Relaxed structures: P63/mmc Co(10-10) on P-6m2 LiPd(10-11)

4 cells of Co(10-10) on 3 of LiPd(10-11), with [1-210] along [2-1-1-3]; the film is strained by +1.3% and −1.3% in the plane and +0.0% along its normal. The learned potential PET-MAD placed the film on the substrate, for up to three pairs of terminations. DFT then relaxed up to 6 Å on each side of the interface, with the rest of the substrate held and the rest of the film rigid, and the same atoms of each slab alone.

The interface (48 Co, 18 Li and 18 Pd atoms), relaxed in r2SCAN+rVV10:
84
Lattice="1.3801 4.7697 0 -8.2807 0 0 0 0 38.4" pbc="T T F"
Pd -6.894 0.856 7.415
Pd -4.134 0.856 7.415
Pd -1.374 0.856 7.415
Li -6.896 3.393 7.412
Li -4.136 3.393 7.412
Li -1.376 3.393 7.412
Pd -5.517 2.121 9.382
Pd -2.757 2.121 9.382
Pd 0.003 2.121 9.382
Li -5.522 4.65 9.647
Li -2.762 4.65 9.647
Li -0.002 4.65 9.647
Pd -6.899 3.328 11.427
Pd -4.139 3.328 11.427
Pd -1.379 3.328 11.427
Li -5.521 1.138 11.729
Li -2.761 1.138 11.729
Li -0.001 1.138 11.729
Pd -2.756 4.555 13.443
Pd 0.006 4.542 13.514
Pd -5.52 4.562 13.458
Li -1.334 2.338 13.805
Li -6.923 2.382 13.789
Li -4.124 2.37 13.759
Pd -5.511 1.067 15.429
Pd -2.783 0.955 15.505
Pd 0.039 0.99 15.543
Li -2.685 3.513 15.732
Li -5.492 3.553 15.812
Li 0.076 3.56 16.045
Li -5.329 0.201 17.586
Pd -1.394 1.893 17.611
Pd -4.028 2.392 17.576
Pd -6.855 2.179 17.858
Li -1.536 4.575 17.942
Li -6.475 4.636 17.964
Co -5.002 1.53 19.727
Co -0.421 2.831 19.66
Co -4.298 3.911 19.694
Co -1.204 0.41 19.764
Co -2.723 2.173 20.173
Co -7.225 0.986 20.32
Co -6.518 3.364 20.324
Co -2.074 4.545 20.395
Co -5.346 0.364 21.795
Co -0.838 1.598 21.78
Co -4.613 2.747 21.773
Co -0.135 3.957 21.789
Co -3.081 0.988 22.447
Co -6.87 2.172 22.459
Co -2.389 3.342 22.458
Co -6.189 4.556 22.468
Co -1.185 0.383 23.898
Co -4.976 1.566 23.9
Co -0.488 2.763 23.904
Co -4.285 3.949 23.901
Co -7.22 0.973 24.598
Co -2.735 2.165 24.599
Co -6.528 3.36 24.6
Co -2.043 4.55 24.596
Co -5.321 0.377 26.022
Co -0.836 1.569 26.022
Co -4.631 2.762 26.022
Co -0.146 3.954 26.022
Co -3.078 0.973 26.734
Co -6.874 2.166 26.734
Co -2.388 3.358 26.734
Co -6.184 4.55 26.734
Co -1.181 0.377 28.157
Co -4.976 1.569 28.157
Co -0.491 2.762 28.157
Co -4.286 3.954 28.157
Co -7.219 0.973 28.869
Co -2.733 2.166 28.869
Co -6.529 3.358 28.869
Co -2.043 4.55 28.869
Co -5.321 0.377 30.293
Co -0.836 1.569 30.293
Co -4.631 2.762 30.293
Co -0.146 3.954 30.293
Co -3.078 0.973 31.004
Co -6.874 2.166 31.004
Co -2.388 3.358 31.004
Co -6.184 4.55 31.004

The slab of P-6m2 LiPd(10-11) alone (18 Li and 18 Pd atoms), relaxed in r2SCAN+rVV10:
36
Lattice="1.3801 4.7697 0 -8.2807 0 0 0 0 24" pbc="T T F"
Pd -6.894 0.856 6.689
Pd -4.134 0.856 6.689
Pd -1.374 0.856 6.689
Li -6.896 3.393 6.686
Li -4.136 3.393 6.686
Li -1.376 3.393 6.686
Pd -5.517 2.121 8.656
Pd -2.757 2.121 8.656
Pd 0.003 2.121 8.656
Li -5.522 4.65 8.921
Li -2.762 4.65 8.921
Li -0.002 4.65 8.921
Pd -6.899 3.328 10.701
Pd -4.139 3.328 10.701
Pd -1.379 3.328 10.701
Li -5.521 1.138 11.003
Li -2.761 1.138 11.003
Li -0.001 1.138 11.003
Pd -5.52 4.557 12.773
Pd -2.759 4.557 12.773
Pd 0.001 4.557 12.773
Li -6.904 2.365 13.113
Li -4.144 2.366 13.113
Li -1.384 2.365 13.112
Pd -5.519 0.982 14.841
Pd -2.759 0.982 14.841
Pd 0.001 0.982 14.841
Li -5.522 3.614 15.199
Li -2.761 3.614 15.199
Li -0.002 3.614 15.199
Pd -6.899 2.241 16.816
Pd -4.138 2.241 16.815
Pd -1.378 2.241 16.816
Li -5.517 0.058 17.455
Li -2.756 0.059 17.456
Li 0.004 0.058 17.456

The strained slab of P63/mmc Co(10-10) alone (48 Co atoms), relaxed in r2SCAN+rVV10:
48
Lattice="1.3801 4.7697 0 -8.2807 0 0 0 0 25.6" pbc="T T F"
Co -1.182 0.374 7.181
Co -4.977 1.567 7.181
Co -0.492 2.759 7.181
Co -4.287 3.952 7.181
Co -7.22 0.971 7.811
Co -2.734 2.163 7.811
Co -6.529 3.355 7.811
Co -2.044 4.548 7.811
Co -5.322 0.374 9.23
Co -0.837 1.567 9.23
Co -4.632 2.759 9.23
Co -0.147 3.952 9.23
Co -3.079 0.971 9.946
Co -6.875 2.163 9.946
Co -2.389 3.356 9.946
Co -6.184 4.548 9.946
Co -1.182 0.374 11.379
Co -4.977 1.567 11.379
Co -0.492 2.759 11.379
Co -4.287 3.952 11.379
Co -7.22 0.971 12.092
Co -2.734 2.163 12.092
Co -6.529 3.356 12.092
Co -2.044 4.548 12.092
Co -5.322 0.374 13.512
Co -0.837 1.567 13.512
Co -4.632 2.759 13.512
Co -0.147 3.952 13.512
Co -3.079 0.971 14.224
Co -6.875 2.163 14.224
Co -2.389 3.356 14.224
Co -6.184 4.548 14.224
Co -1.182 0.374 15.647
Co -4.977 1.567 15.647
Co -0.492 2.759 15.647
Co -4.287 3.952 15.647
Co -7.22 0.971 16.359
Co -2.734 2.163 16.359
Co -6.529 3.356 16.359
Co -2.044 4.548 16.359
Co -5.322 0.374 17.782
Co -0.837 1.567 17.782
Co -4.632 2.759 17.782
Co -0.147 3.952 17.782
Co -3.079 0.971 18.494
Co -6.875 2.163 18.494
Co -2.389 3.356 18.494
Co -6.184 4.548 18.494
